Relaxed structures from a DFT study of NEt3 adsorbed on α-cristobalite SiO2(101) with 4.9 single silanols per nm²

They can include metastable forms and reference structures, such as a clean host or a free molecule. Learned potentials proposed many of the starting structures, and made any amorphous part.

A slab (C6H31NO64Si32), relaxed in r2SCAN+rVV10 with the first 40 atoms held:
134
Lattice="12.8567 0 0 -2.0524 12.6918 0 0 0 29" pbc="T T F"
H 7.08 2.814 5
H 3.353 5.987 5
H -0.375 9.16 5
H 8.755 12.333 5
H 1.73 0.184 5.474
H 10.859 3.357 5.474
H 7.132 6.53 5.474
H 3.405 9.703 5.474
O 5.86 1.102 6.332
O 2.133 4.275 6.332
O 11.262 7.448 6.332
O 7.535 10.621 6.332
Si 6.589 2.542 6.355
Si 2.862 5.715 6.355
Si -0.866 8.888 6.355
Si 8.264 12.061 6.355
Si 2.254 0.294 6.843
O 9.267 0.518 6.773
Si 11.383 3.467 6.843
O 5.539 3.691 6.773
Si 7.656 6.64 6.843
O 1.812 6.864 6.773
Si 3.929 9.813 6.843
O 10.941 10.037 6.773
O 0 2.816 6.898
O 9.129 5.989 6.898
O 5.402 9.162 6.898
O 1.675 12.335 6.898
Si 5.232 0.017 7.345
O 2.383 1.84 7.29
Si 1.505 3.19 7.345
O 11.512 5.013 7.29
Si 10.634 6.363 7.345
O 7.785 8.186 7.29
Si 6.907 9.536 7.345
O 4.058 11.358 7.29
O 7.806 2.577 7.414
O 4.078 5.75 7.414
O 0.351 8.923 7.414
O 9.48 12.096 7.414
Si 9.106 1.719 7.85
O 10.407 2.675 7.864
Si 5.377 4.893 7.857
O 6.681 5.845 7.864
Si 1.648 8.065 7.851
O 2.954 9.017 7.865
Si 10.782 11.239 7.851
O -0.775 12.196 7.862
O 5.265 0.66 8.821
O 1.535 3.829 8.825
O 10.628 6.991 8.833
O 6.934 10.165 8.828
O 8.921 1.131 9.343
O 1.423 7.501 9.347
O 5.175 4.342 9.365
O 10.612 10.669 9.354
O 0.043 2.184 10.226
O 1.765 11.658 10.211
Si 4.597 0.387 10.256
Si 0.855 3.586 10.261
O 9.188 5.365 10.316
Si 9.983 6.777 10.296
O 5.481 8.502 10.264
Si 6.269 9.92 10.272
O 3.567 1.585 10.592
O -0.147 4.802 10.599
O 8.986 7.999 10.641
O 5.236 11.121 10.588
Si 9.384 1.35 10.877
Si 5.642 4.521 10.908
Si 1.931 7.684 10.873
Si 11.088 10.898 10.885
O 3.399 7.049 11.046
O 10.857 0.742 11.142
O 7.112 3.898 11.128
O 9.495 2.915 11.248
O -0.301 10.283 11.152
O -1.648 12.47 11.245
O 5.75 6.075 11.341
O 2.071 9.246 11.275
O 5.745 0.387 11.391
Si 12.401 1.137 11.363
O 2.008 3.566 11.396
Si 8.652 4.287 11.406
O 11.168 6.789 11.395
Si 4.925 7.462 11.382
O 7.425 9.944 11.399
Si 1.254 10.636 11.367
Si 3.333 2.702 11.742
O 8.334 0.565 11.823
O 4.595 3.707 11.84
Si -0.379 5.917 11.755
O 0.896 6.909 11.844
Si 8.775 9.132 11.789
O 10.028 10.15 11.841
Si 5.028 12.224 11.762
O -0.236 1.818 12.834
O 1.51 11.343 12.82
O 8.797 4.878 12.909
O 5.137 8.105 12.86
H 4.976 9.05 12.984
H 2.425 11.298 13.136
H 3.287 1.034 13.228
H 0.675 1.798 13.159
O 3.002 1.953 13.154
H 9.68 5.126 13.206
O -0.706 5.184 13.17
O 4.796 11.463 13.161
H -0.425 4.268 13.267
O 8.64 8.493 13.268
H 7.865 7.947 13.432
H 7.619 11.561 13.455
H 6.156 1.467 13.74
H 5.219 11.91 14.035
H 7.58 2.438 14.127
H 9.027 12.391 14.11
H 9.188 1.158 14.374
C 8.073 11.933 14.374
C 6.695 1.962 14.548
H 6.052 2.757 14.927
C 9.243 0.289 15.03
H 8.288 11.082 15.019
N 5.8 12.536 15.281
H 4.247 10.25 15.432
C 7.015 0.999 15.678
H 9.683 0.628 15.98
H 6.081 0.601 16.076
H 6.577 10.798 16.118
C 5.77 11.497 16.332
C 4.461 10.727 16.39
H 7.514 1.528 16.504
H 3.611 11.355 16.656
H 4.535 9.945 17.146
H 5.993 11.962 17.304

A slab (C6H31NO64Si32), relaxed in r2SCAN+rVV10 with the first 40 atoms held:
134
Lattice="12.8567 0 0 -2.0524 12.6918 0 0 0 29" pbc="T T F"
H 7.08 2.814 5
H 3.353 5.987 5
H -0.375 9.16 5
H 8.755 12.333 5
H 1.73 0.184 5.474
H 10.859 3.357 5.474
H 7.132 6.53 5.474
H 3.405 9.703 5.474
O 5.86 1.102 6.332
O 2.133 4.275 6.332
O 11.262 7.448 6.332
O 7.535 10.621 6.332
Si 6.589 2.542 6.355
Si 2.862 5.715 6.355
Si -0.866 8.888 6.355
Si 8.264 12.061 6.355
Si 2.254 0.294 6.843
O 9.267 0.518 6.773
Si 11.383 3.467 6.843
O 5.539 3.691 6.773
Si 7.656 6.64 6.843
O 1.812 6.864 6.773
Si 3.929 9.813 6.843
O 10.941 10.037 6.773
O 0 2.816 6.898
O 9.129 5.989 6.898
O 5.402 9.162 6.898
O 1.675 12.335 6.898
Si 5.232 0.017 7.345
O 2.383 1.84 7.29
Si 1.505 3.19 7.345
O 11.512 5.013 7.29
Si 10.634 6.363 7.345
O 7.785 8.186 7.29
Si 6.907 9.536 7.345
O 4.058 11.358 7.29
O 7.806 2.577 7.414
O 4.078 5.75 7.414
O 0.351 8.923 7.414
O 9.48 12.096 7.414
Si 10.775 11.238 7.848
Si 9.108 1.721 7.85
O 10.409 2.678 7.863
Si 5.377 4.891 7.853
O 6.679 5.847 7.864
Si 1.649 8.066 7.857
O 2.954 9.018 7.864
O -0.773 12.188 7.866
O 5.266 0.624 8.838
O 1.544 3.832 8.823
O 10.672 7.01 8.82
O 6.907 10.169 8.831
O 5.187 4.307 9.348
O 10.525 10.673 9.339
O 8.941 1.155 9.353
O 1.448 7.511 9.364
O 0.135 2.119 10.223
O 9.189 5.343 10.198
Si 4.617 0.375 10.292
Si 0.888 3.554 10.263
Si 9.992 6.748 10.251
O 5.466 8.523 10.282
Si 6.259 9.938 10.289
O 1.772 11.656 10.293
O 3.597 1.594 10.599
O -0.157 4.737 10.604
O 8.981 7.955 10.595
O 5.263 11.154 10.652
Si 9.427 1.384 10.881
Si 5.665 4.517 10.883
Si 1.916 7.691 10.906
Si 11.051 10.841 10.858
O -0.342 10.183 10.989
O 10.896 0.768 11.135
O 7.143 3.915 11.121
O 3.39 7.079 11.127
O 9.548 2.954 11.249
Si 8.685 4.312 11.349
O 5.771 6.084 11.251
O -1.657 12.395 11.281
O 5.771 0.409 11.422
Si 12.451 1.102 11.371
O 2.045 3.581 11.393
O 11.147 6.729 11.385
Si 4.934 7.459 11.389
O 2.005 9.238 11.359
O 7.439 9.936 11.395
Si 1.165 10.628 11.394
Si 3.367 2.712 11.745
Si -0.391 5.865 11.742
O 8.371 0.632 11.833
O 4.628 3.721 11.838
O 0.876 6.865 11.84
Si 8.751 9.067 11.751
O 10.022 10.066 11.84
Si 5.077 12.295 11.798
O -0.165 1.807 12.826
O 8.904 5.027 12.803
O 1.263 11.352 12.828
O 5.101 8.09 12.877
H 0.753 1.801 13.136
O 3.027 1.971 13.157
H 9.804 4.97 13.153
O -0.729 5.134 13.162
H 8.681 7.395 13.233
H 6.002 8.247 13.185
O 8.441 8.327 13.168
H -0.833 8.819 13.229
H 3.346 1.063 13.251
H -0.426 4.224 13.262
O 4.995 11.659 13.282
H 4.399 10.917 13.419
H 0.967 10.838 13.672
H 2.993 9.586 13.932
H 11.603 7.465 14.278
C -1.014 8.53 14.264
H -0.429 12.632 14.429
H 10.959 9.064 14.613
H 1.028 8.155 14.718
C 3.089 9.482 15.015
C 0.218 8.765 15.117
N 0.677 10.168 15.123
H 3.053 8.416 15.235
H 4.076 9.835 15.318
C -0.179 12.496 15.481
H -1.283 10.679 15.625
H 2.866 0.221 15.657
C 2.016 10.28 15.737
H 2.285 11.338 15.722
C -0.276 11.027 15.855
H 1.165 0.383 16.075
H 0.044 8.434 16.154
H 1.963 9.976 16.794
H -0.129 10.889 16.937

A slab (C6H31NO64Si32), relaxed in r2SCAN+rVV10 with the first 40 atoms held:
134
Lattice="12.8567 0 0 -2.0524 12.6918 0 0 0 29" pbc="T T F"
H 7.08 2.814 5
H 3.353 5.987 5
H -0.375 9.16 5
H 8.755 12.333 5
H 1.73 0.184 5.474
H 10.859 3.357 5.474
H 7.132 6.53 5.474
H 3.405 9.703 5.474
O 5.86 1.102 6.332
O 2.133 4.275 6.332
O 11.262 7.448 6.332
O 7.535 10.621 6.332
Si 6.589 2.542 6.355
Si 2.862 5.715 6.355
Si -0.866 8.888 6.355
Si 8.264 12.061 6.355
Si 2.254 0.294 6.843
O 9.267 0.518 6.773
Si 11.383 3.467 6.843
O 5.539 3.691 6.773
Si 7.656 6.64 6.843
O 1.812 6.864 6.773
Si 3.929 9.813 6.843
O 10.941 10.037 6.773
O 0 2.816 6.898
O 9.129 5.989 6.898
O 5.402 9.162 6.898
O 1.675 12.335 6.898
Si 5.232 0.017 7.345
O 2.383 1.84 7.29
Si 1.505 3.19 7.345
O 11.512 5.013 7.29
Si 10.634 6.363 7.345
O 7.785 8.186 7.29
Si 6.907 9.536 7.345
O 4.058 11.358 7.29
O 7.806 2.577 7.414
O 4.078 5.75 7.414
O 0.351 8.923 7.414
O 9.48 12.096 7.414
Si 10.775 11.237 7.848
Si 9.107 1.719 7.853
O 10.408 2.677 7.863
Si 5.377 4.891 7.857
O 6.68 5.845 7.864
Si 1.65 8.069 7.856
O 2.957 9.016 7.863
O -0.776 12.188 7.866
O 5.287 0.642 8.827
O 1.528 3.821 8.83
O 10.663 7 8.825
O 6.922 10.165 8.829
O 10.525 10.657 9.332
O 8.932 1.152 9.355
O 5.178 4.332 9.363
O 1.447 7.535 9.37
O 0.067 2.147 10.236
O 9.176 5.334 10.213
O 1.749 11.657 10.198
Si 4.604 0.371 10.261
Si 0.863 3.559 10.271
Si 9.975 6.743 10.254
O 5.477 8.495 10.258
Si 6.255 9.919 10.273
O 3.585 1.593 10.555
O -0.147 4.771 10.617
O 8.957 7.949 10.588
O 5.239 11.124 10.613
Si 9.384 1.369 10.896
Si 5.628 4.52 10.909
Si 1.895 7.744 10.914
Si 11.037 10.842 10.854
O -0.351 10.21 11.014
O 10.853 0.762 11.171
O 7.112 3.935 11.151
O 3.366 7.13 11.157
O -1.695 12.405 11.249
O 9.496 2.938 11.272
O 5.715 6.082 11.32
O 5.741 0.38 11.41
Si 12.41 1.106 11.377
O 2.017 3.548 11.405
Si 8.659 4.312 11.368
O 11.122 6.74 11.395
Si 4.916 7.481 11.399
O 1.995 9.293 11.363
O 7.42 9.932 11.396
Si 1.16 10.69 11.369
Si 3.343 2.672 11.735
Si 8.736 9.063 11.744
O 8.32 0.599 11.828
O 4.592 3.698 11.844
Si -0.399 5.9 11.75
O 0.847 6.924 11.842
O 10.009 10.058 11.833
Si 5.035 12.244 11.774
O 1.281 11.522 12.733
O -0.177 1.777 12.842
O 8.892 5.03 12.818
O 5.112 8.19 12.858
H 3.252 0.916 13.086
H 0.749 1.764 13.127
O 3.023 1.862 13.114
H 9.796 4.982 13.158
O -0.729 5.182 13.178
H 8.677 7.395 13.233
H 6.022 8.234 13.183
O 8.422 8.323 13.163
H 4.731 10.584 13.219
O 4.909 11.531 13.223
H -0.384 4.292 13.309
H 1.135 11.136 13.722
H 1.841 8.642 13.802
H -1.266 11.726 13.83
H -0.548 9.409 14.641
H 10.371 10.781 14.675
H 2.834 12.623 14.705
C -1.534 11.297 14.798
C 1.807 8.478 14.879
H 0.914 7.899 15.111
H 2.674 7.871 15.143
N 0.904 10.803 15.149
C -0.482 10.304 15.261
H 2.417 0.096 15.424
H 2.868 10.228 15.486
H -1.687 12.113 15.504
C 1.875 9.799 15.624
C 2.475 12.67 15.735
C 1.077 12.087 15.86
H 4.504 1.026 16.035
H -0.675 9.995 16.301
H 3.202 12.161 16.367
H 1.734 9.643 16.705
H 0.8 11.959 16.918

A slab (C6H31NO64Si32), relaxed in r2SCAN+rVV10 with the first 40 atoms held:
134
Lattice="12.8567 0 0 -2.0524 12.6918 0 0 0 29" pbc="T T F"
H 7.08 2.814 5
H 3.353 5.987 5
H -0.375 9.16 5
H 8.755 12.333 5
H 1.73 0.184 5.474
H 10.859 3.357 5.474
H 7.132 6.53 5.474
H 3.405 9.703 5.474
O 5.86 1.102 6.332
O 2.133 4.275 6.332
O 11.262 7.448 6.332
O 7.535 10.621 6.332
Si 6.589 2.542 6.355
Si 2.862 5.715 6.355
Si -0.866 8.888 6.355
Si 8.264 12.061 6.355
Si 2.254 0.294 6.843
O 9.267 0.518 6.773
Si 11.383 3.467 6.843
O 5.539 3.691 6.773
Si 7.656 6.64 6.843
O 1.812 6.864 6.773
Si 3.929 9.813 6.843
O 10.941 10.037 6.773
O 0 2.816 6.898
O 9.129 5.989 6.898
O 5.402 9.162 6.898
O 1.675 12.335 6.898
Si 5.232 0.017 7.345
O 2.383 1.84 7.29
Si 1.505 3.19 7.345
O 11.512 5.013 7.29
Si 10.634 6.363 7.345
O 7.785 8.186 7.29
Si 6.907 9.536 7.345
O 4.058 11.358 7.29
O 7.806 2.577 7.414
O 4.078 5.75 7.414
O 0.351 8.923 7.414
O 9.48 12.096 7.414
Si 1.646 8.065 7.848
Si 10.783 11.24 7.85
Si 9.105 1.718 7.853
O 10.407 2.674 7.864
Si 5.376 4.893 7.857
O 6.681 5.845 7.864
O 2.954 9.015 7.866
O -0.774 12.197 7.862
O 5.271 0.659 8.823
O 1.543 3.837 8.82
O 10.634 6.996 8.831
O 6.94 10.144 8.838
O 8.915 1.134 9.348
O 1.396 7.5 9.339
O 5.176 4.338 9.364
O 10.616 10.675 9.353
O 0.056 2.173 10.198
O 1.806 11.642 10.223
Si 4.613 0.383 10.262
Si 0.861 3.578 10.251
O 9.189 5.354 10.282
Si 9.984 6.767 10.289
O 5.495 8.487 10.292
Si 6.29 9.897 10.291
O 3.57 1.568 10.602
O -0.149 4.785 10.594
O 5.271 11.116 10.597
O 8.989 7.985 10.65
Si 9.391 1.346 10.883
Si 5.642 4.52 10.906
Si 1.921 7.67 10.858
Si -1.756 10.906 10.881
O 3.384 7.012 10.992
O 10.869 0.744 11.124
O 7.116 3.908 11.13
O -0.288 10.288 11.138
O 9.497 2.914 11.249
O -1.635 12.475 11.247
Si 12.411 1.142 11.35
O 2.068 9.225 11.278
O 5.769 0.409 11.394
O 2.015 3.558 11.385
Si 8.66 4.288 11.389
O 5.732 6.068 11.356
O 11.164 6.764 11.395
Si 4.891 7.457 11.394
O 7.443 9.929 11.422
Si 1.267 10.623 11.371
Si 3.335 2.695 11.741
Si 5.04 12.233 11.745
O 8.352 0.552 11.838
O 4.601 3.696 11.84
Si -0.38 5.896 11.75
O 0.89 6.896 11.84
Si 8.802 9.124 11.798
O 10.043 10.156 11.833
O -0.225 1.855 12.804
O 4.991 8.182 12.827
O 1.511 11.326 12.826
O 8.829 4.919 12.877
H 2.429 11.32 13.135
H 0.675 1.798 13.153
O 2.997 1.963 13.161
H -0.449 4.223 13.232
H 9.731 5.076 13.184
O -0.69 5.155 13.167
H 2.897 5.653 13.228
O 4.701 11.491 13.156
H 3.303 1.054 13.263
O 8.721 8.487 13.28
H 5.024 10.585 13.251
H 8.129 7.742 13.416
H 4.696 7.669 13.672
H 6.721 6.42 13.937
H 2.479 4.296 14.275
C 2.716 5.361 14.263
H 3.309 9.469 14.427
H 1.831 5.893 14.613
H 4.757 4.989 14.72
C 6.817 6.318 15.02
C 3.946 5.599 15.118
N 4.405 7.002 15.124
H 6.783 5.253 15.242
H 7.804 6.674 15.323
C 3.55 9.33 15.481
H 2.443 7.516 15.615
C 5.742 7.116 15.74
H 6.01 8.173 15.725
H 4.542 9.746 15.665
C 3.448 7.861 15.851
H 2.838 9.909 16.071
H 3.772 5.268 16.155
H 5.687 6.813 16.798
H 3.588 7.72 16.934

A slab (C6H31NO64Si32), relaxed in r2SCAN+rVV10 with the first 40 atoms held:
134
Lattice="12.8567 0 0 -2.0524 12.6918 0 0 0 29" pbc="T T F"
H 7.08 2.814 5
H 3.353 5.987 5
H -0.375 9.16 5
H 8.755 12.333 5
H 1.73 0.184 5.474
H 10.859 3.357 5.474
H 7.132 6.53 5.474
H 3.405 9.703 5.474
O 5.86 1.102 6.332
O 2.133 4.275 6.332
O 11.262 7.448 6.332
O 7.535 10.621 6.332
Si 6.589 2.542 6.355
Si 2.862 5.715 6.355
Si -0.866 8.888 6.355
Si 8.264 12.061 6.355
Si 2.254 0.294 6.843
O 9.267 0.518 6.773
Si 11.383 3.467 6.843
O 5.539 3.691 6.773
Si 7.656 6.64 6.843
O 1.812 6.864 6.773
Si 3.929 9.813 6.843
O 10.941 10.037 6.773
O 0 2.816 6.898
O 9.129 5.989 6.898
O 5.402 9.162 6.898
O 1.675 12.335 6.898
Si 5.232 0.017 7.345
O 2.383 1.84 7.29
Si 1.505 3.19 7.345
O 11.512 5.013 7.29
Si 10.634 6.363 7.345
O 7.785 8.186 7.29
Si 6.907 9.536 7.345
O 4.058 11.358 7.29
O 7.806 2.577 7.414
O 4.078 5.75 7.414
O 0.351 8.923 7.414
O 9.48 12.096 7.414
Si 10.782 11.24 7.848
Si 9.105 1.718 7.852
O 10.406 2.675 7.863
Si 5.378 4.892 7.858
O 6.68 5.848 7.863
Si 1.65 8.065 7.854
O 2.954 9.018 7.864
O -0.774 12.196 7.863
O 5.27 0.664 8.818
O 1.525 3.84 8.819
O 10.637 6.993 8.832
O 6.912 10.16 8.833
O 8.917 1.127 9.344
O 10.601 10.671 9.348
O 5.193 4.328 9.361
O 1.442 7.508 9.358
Si 4.579 0.41 10.245
O 0.012 2.205 10.212
Si 0.829 3.603 10.249
O 1.768 11.67 10.212
O 9.149 5.385 10.288
Si 9.964 6.785 10.28
O 5.461 8.519 10.295
Si 6.247 9.935 10.283
O 3.53 1.6 10.545
O -0.168 4.828 10.577
O 8.984 8.024 10.612
O 5.232 11.152 10.603
Si 9.377 1.359 10.88
Si 5.636 4.516 10.913
Si 1.915 7.707 10.896
Si 11.075 10.918 10.877
O 3.382 7.086 11.121
O -0.316 10.304 11.144
O 10.847 0.752 11.154
O 9.496 2.932 11.215
O 7.11 3.916 11.172
O -1.659 12.49 11.225
O 5.742 6.079 11.308
O 2.041 9.269 11.292
O 5.724 0.45 11.387
Si 12.39 1.158 11.361
O 1.983 3.587 11.383
Si 8.659 4.301 11.398
O 11.129 6.793 11.407
Si 4.922 7.464 11.411
O 7.412 9.981 11.405
Si 1.235 10.663 11.372
Si 3.299 2.703 11.71
Si -0.405 5.926 11.745
Si 4.996 12.281 11.745
O 8.317 0.589 11.831
O 4.57 3.693 11.811
O 0.862 6.926 11.846
Si 8.755 9.153 11.757
O 10.014 10.164 11.829
O -0.221 1.848 12.819
O 1.469 11.392 12.816
O 8.908 4.912 12.885
O 5.099 8.146 12.88
H 0.69 1.799 13.145
O 2.936 1.919 13.096
O -0.749 5.172 13.149
H 3.24 1.005 13.172
H 9.827 4.909 13.186
O 8.459 8.479 13.201
H 2.374 11.352 13.158
O 4.639 11.563 13.164
H -0.39 4.286 13.276
H 5.042 10.706 13.341
H 5.909 7.927 13.357
H 6.506 2.715 13.515
H 3.224 5.273 13.454
H 8.986 7.727 13.481
H 7.143 6.47 14.232
C 6.297 2.437 14.549
C 2.974 5.193 14.513
H 5.345 1.904 14.571
H 1.977 4.753 14.6
H 7.068 1.739 14.88
H 3.872 3.298 14.884
H 2.911 6.204 14.918
N 5.375 4.718 15.014
C 3.987 4.32 15.24
C 6.995 6.58 15.309
C 6.301 3.668 15.441
H 7.306 4.09 15.422
H 4.866 6.676 15.431
H 7.033 7.638 15.574
C 5.657 5.974 15.701
H 7.841 6.094 15.797
H 3.76 4.305 16.325
H 6.097 3.376 16.491
H 5.603 5.847 16.8
